Relaxed structures: P63/mmc Cr2AlC(0001) on Pm-3m ScRh3(111)

4 cells of Cr2AlC(0001) on 1 of ScRh3(111), with [2-1-10] along [10-1]; the film is strained by −2.6% and −2.6% in the plane and +1.2% along its normal. The learned potential PET-MAD placed the film on the substrate, for up to three pairs of terminations. DFT then relaxed up to 6 Å on each side of the interface, with the rest of the substrate held and the rest of the film rigid, and the same atoms of each slab alone.

The strained slab of P63/mmc Cr2AlC(0001) alone (8 Al, 8 C and 16 Cr atoms), relaxed in r2SCAN+rVV10:
32
Lattice="5.5025 0 0 -2.7513 4.7653 0 0 0 24" pbc="T T F"
Cr 1.366 0.778 6.653
Cr 4.118 0.778 6.653
Cr -0.009 3.16 6.653
Cr 2.742 3.16 6.653
C 1.367 2.366 7.697
C 4.118 2.366 7.697
C -0.009 4.748 7.697
C 2.742 4.749 7.697
Cr -0.01 1.572 8.814
Cr 2.741 1.572 8.814
Cr -1.386 3.955 8.814
Cr 1.366 3.955 8.814
Al 1.369 0.775 10.916
Al 4.12 0.775 10.916
Al -0.007 3.158 10.916
Al 2.745 3.158 10.916
Cr -0.009 1.57 13.013
Cr 2.743 1.57 13.013
Cr -1.384 3.953 13.013
Cr 1.367 3.953 13.013
C 1.367 2.365 14.118
C 4.118 2.365 14.118
C -0.009 4.748 14.118
C 2.743 4.748 14.118
Cr 1.367 0.776 15.202
Cr 4.118 0.776 15.202
Cr -0.009 3.159 15.202
Cr 2.742 3.159 15.202
Al -0.014 1.572 17.384
Al 2.737 1.572 17.384
Al -1.39 3.955 17.384
Al 1.361 3.955 17.384

The interface (8 Al, 8 C, 16 Cr, 18 Rh and 6 Sc atoms), relaxed in r2SCAN+rVV10:
56
Lattice="5.5025 0 0 -2.7513 4.7653 0 0 0 38.4" pbc="T T F"
Sc 2.754 1.59 7.176
Rh 0.002 1.598 7.262
Rh -1.369 3.971 7.259
Rh 1.371 3.97 7.259
Rh 1.388 0.804 9.418
Rh 4.114 0.802 9.42
Rh 2.75 3.162 9.419
Sc -0.002 3.181 9.454
Sc 0 0 11.661
Rh 2.751 0 11.661
Rh -1.376 2.383 11.661
Rh 1.376 2.383 11.661
Rh 0.001 1.605 13.918
Sc 2.75 1.589 13.884
Rh -1.357 3.96 13.917
Rh 1.361 3.961 13.918
Rh 1.396 0.806 16.111
Rh 4.102 0.807 16.11
Rh 2.75 3.151 16.111
Sc -0.001 3.176 16.247
Sc 2.752 4.763 18.107
Rh 2.753 0.015 18.515
Rh 1.396 2.369 18.513
Rh 4.113 2.37 18.515
Al 1.396 0.805 20.535
Al 4.106 0.804 20.535
Al 0 3.174 20.455
Al 2.75 3.15 20.535
Cr -1.373 2.384 22.625
Cr 1.37 2.383 22.625
Cr -0.002 4.759 22.625
Cr 2.749 4.764 22.598
C -0.001 1.582 23.713
C 2.75 1.587 23.71
C -1.381 3.971 23.712
C 1.378 3.971 23.712
Cr 1.374 0.791 24.808
Cr 4.126 0.792 24.809
Cr -0.001 3.175 24.811
Cr 2.751 3.176 24.808
Al 1.374 2.38 26.909
Al 4.126 2.38 26.909
Al -0.001 4.762 26.909
Al 2.75 4.762 26.909
Cr 1.376 0.796 29.012
Cr 4.127 0.796 29.012
Cr 0 3.178 29.012
Cr 2.751 3.178 29.012
C -0.001 1.588 30.139
C 2.75 1.588 30.139
C -1.377 3.971 30.139
C 1.375 3.971 30.139
Cr 0 0 31.199
Cr 2.751 0 31.199
Cr -1.376 2.383 31.199
Cr 1.375 2.383 31.199

The strained slab of P63/mmc Cr2AlC(0001) alone (8 Al, 8 C and 16 Cr atoms), relaxed in r2SCAN+rVV10:
32
Lattice="5.5025 0 0 -2.7513 4.7653 0 0 0 24" pbc="T T F"
Al 1.366 0.792 6.701
Al 4.117 0.792 6.701
Al -0.01 3.174 6.701
Al 2.742 3.174 6.701
Cr 1.365 2.381 8.801
Cr 4.116 2.381 8.801
Cr -0.011 4.764 8.801
Cr 2.74 4.764 8.801
C -0.01 1.586 9.903
C 2.741 1.586 9.903
C -1.385 3.969 9.903
C 1.366 3.969 9.903
Cr 1.367 0.792 10.999
Cr 4.118 0.792 10.999
Cr -0.009 3.174 10.999
Cr 2.742 3.174 10.999
Al 1.367 2.379 13.096
Al 4.118 2.379 13.096
Al -0.009 4.761 13.096
Al 2.743 4.761 13.096
Cr 1.368 0.795 15.198
Cr 4.119 0.795 15.198
Cr -0.007 3.177 15.198
Cr 2.744 3.177 15.198
C -0.008 1.587 16.326
C 2.743 1.587 16.326
C -1.384 3.97 16.326
C 1.367 3.97 16.326
Cr 1.368 2.382 17.386
Cr 4.119 2.382 17.386
Cr -0.008 4.765 17.386
Cr 2.743 4.765 17.386
